Relaxed structures: R32 Ni3S2(10-11) on Fdd2 Sr3P4(110)

4 cells of Ni3S2(10-11) on 1 of Sr3P4(110), with [10-1-2] along [001]; the film is strained by +2.1% and −0.7% in the plane and −0.5% along its normal. The learned potential PET-MAD placed the film on the substrate, for up to three pairs of terminations. DFT then relaxed up to 6 Å on each side of the interface, with the rest of the substrate held and the rest of the film rigid, and the same atoms of each slab alone.

The interface (36 Ni, 32 P, 24 S and 24 Sr atoms), relaxed in r2SCAN+rVV10:
116
Lattice="5.837 0 0 0 11.2349 0 0 0 48" pbc="T T F"
P 1.218 2.711 7.447
Sr 0.048 0.093 8.224
Sr 1.423 5.525 8.259
P 1.481 8.572 8.998
P 2.832 10.353 9.032
P 5.675 3.039 9.118
Sr 2.848 2.288 9.947
Sr 4.361 8.088 10.205
P 2.929 5.511 10.81
P 1.447 7.202 10.851
P 5.812 1.627 10.956
Sr 0.012 4.585 11.845
Sr 1.481 10.211 11.858
P 1.431 1.933 12.632
P 4.322 9.467 12.912
Sr 4.386 1.211 13.625
Sr 2.927 6.787 13.676
P 4.368 4.193 14.629
P 5.782 5.913 14.609
P 2.909 9.78 14.604
Sr 1.438 3.446 15.506
Sr 5.815 9.064 15.506
P 5.782 0.98 16.402
P 4.368 2.7 16.382
P 2.909 8.348 16.407
Sr 2.927 0.106 17.336
Sr 4.386 5.682 17.386
P 4.322 8.661 18.099
P 1.404 4.935 18.424
Sr 1.467 7.914 19.137
Sr 0.008 2.255 19.187
P 2.863 1.381 20.121
P 5.828 5.248 20.116
P 1.45 10.896 20.14
Sr 2.897 4.532 21.017
Sr 4.356 10.149 21.017
P 5.828 3.816 21.919
P 2.863 7.682 21.914
P 1.45 9.403 21.894
Sr 0.008 6.809 22.847
Sr 1.467 1.15 22.898
P 1.408 4.136 23.64
P 4.313 0.468 23.913
Sr 4.393 3.424 24.691
Sr 2.912 8.999 24.662
P 4.345 6.434 25.533
P 2.843 0.706 25.591
P 5.801 8.16 25.599
Sr 1.359 5.685 26.459
Sr 5.72 0.065 26.573
P 2.71 10.446 27.335
P 4.174 5.132 27.373
P 5.576 3.496 27.879
Sr 2.621 2.543 28.072
Sr 4.673 7.96 28.356
P 3.982 0.065 28.925
Ni 5.455 3.904 30.291
S 0.438 6.043 30.42
Ni 4.99 10.08 30.437
S 0.633 0.523 30.524
Ni 2.803 0.935 30.616
Ni 2.505 6.731 30.57
S 3.38 3.144 30.683
S 3.162 8.747 30.677
Ni 1.82 4.55 31.479
Ni 4.746 7.379 31.482
Ni 1.714 10.138 31.528
Ni 4.901 1.735 31.566
S 0.388 3.226 32.496
S 3.251 5.986 32.504
S 0.263 8.822 32.519
Ni 1.205 1.09 32.595
Ni 4.074 3.921 32.564
Ni 1.036 6.708 32.556
Ni 3.96 9.512 32.622
S 3.356 0.378 32.662
Ni 5.535 3.904 34.528
Ni 2.591 6.699 34.515
Ni 5.516 9.519 34.544
S 0.447 0.386 34.572
Ni 2.62 1.116 34.57
S 3.368 3.214 34.572
S 0.424 6.004 34.566
S 3.332 8.78 34.604
Ni 4.792 1.75 35.558
Ni 1.874 4.559 35.558
Ni 4.792 7.368 35.558
Ni 1.874 10.176 35.558
S 3.322 0.379 36.526
S 0.404 3.187 36.526
S 3.322 5.996 36.526
S 0.404 8.805 36.526
Ni 1.141 1.094 36.576
Ni 4.06 3.902 36.576
Ni 1.141 6.711 36.576
Ni 4.06 9.52 36.576
Ni 2.681 1.089 38.497
Ni 5.6 3.898 38.497
Ni 2.681 6.707 38.497
Ni 5.6 9.515 38.497
S 0.462 0.395 38.566
S 3.381 3.204 38.566
S 0.462 6.013 38.566
S 3.381 8.822 38.566
Ni 4.794 1.778 39.588
Ni 1.876 4.586 39.588
Ni 4.794 7.395 39.588
Ni 1.876 10.204 39.588
Ni 1.212 1.262 40.43
Ni 4.13 4.071 40.43
Ni 1.212 6.88 40.43
Ni 4.13 9.688 40.43
S 3.255 0.434 40.574
S 0.337 3.243 40.574
S 3.255 6.051 40.574
S 0.337 8.86 40.574

The strained slab of R32 Ni3S2(10-11) alone (36 Ni and 24 S atoms), relaxed in r2SCAN+rVV10:
60
Lattice="5.837 0 0 0 11.2349 0 0 0 23.04" pbc="T T F"
S 0.501 0.456 6.49
S 3.419 3.265 6.49
S 0.501 6.074 6.49
S 3.419 8.882 6.49
Ni 2.55 1.272 6.642
Ni 5.468 4.081 6.642
Ni 2.55 6.89 6.642
Ni 5.468 9.699 6.642
Ni 4.802 1.798 7.496
Ni 1.883 4.607 7.496
Ni 4.802 7.416 7.496
Ni 1.883 10.225 7.496
S 3.308 0.414 8.506
S 0.389 3.223 8.506
S 3.308 6.032 8.506
S 0.39 8.841 8.506
Ni 1.091 1.118 8.577
Ni 4.009 3.927 8.577
Ni 1.091 6.735 8.577
Ni 4.009 9.544 8.577
S 0.444 0.402 10.546
Ni 2.622 1.118 10.502
S 3.362 3.21 10.546
Ni 5.54 3.927 10.501
S 0.444 6.019 10.546
Ni 2.622 6.735 10.502
S 3.362 8.828 10.546
Ni 5.54 9.544 10.501
Ni 4.806 1.772 11.522
Ni 1.887 4.581 11.522
Ni 4.806 7.39 11.522
Ni 1.887 10.198 11.522
S 3.336 0.401 12.49
Ni 1.155 1.116 12.54
S 0.417 3.209 12.49
Ni 4.074 3.925 12.54
S 3.336 6.018 12.49
Ni 1.155 6.733 12.54
S 0.417 8.827 12.49
Ni 4.074 9.542 12.54
S 0.476 0.418 14.53
Ni 2.695 1.111 14.461
S 3.394 3.226 14.53
Ni 5.614 3.92 14.461
S 0.476 6.035 14.53
Ni 2.695 6.729 14.461
S 3.394 8.844 14.53
Ni 5.614 9.538 14.461
Ni 4.808 1.8 15.552
Ni 1.89 4.609 15.552
Ni 4.808 7.417 15.552
Ni 1.89 10.226 15.552
Ni 1.226 1.285 16.394
Ni 4.144 4.093 16.394
Ni 1.226 6.902 16.394
Ni 4.144 9.711 16.394
S 3.269 0.456 16.538
S 0.35 3.265 16.538
S 3.269 6.073 16.538
S 0.35 8.882 16.538
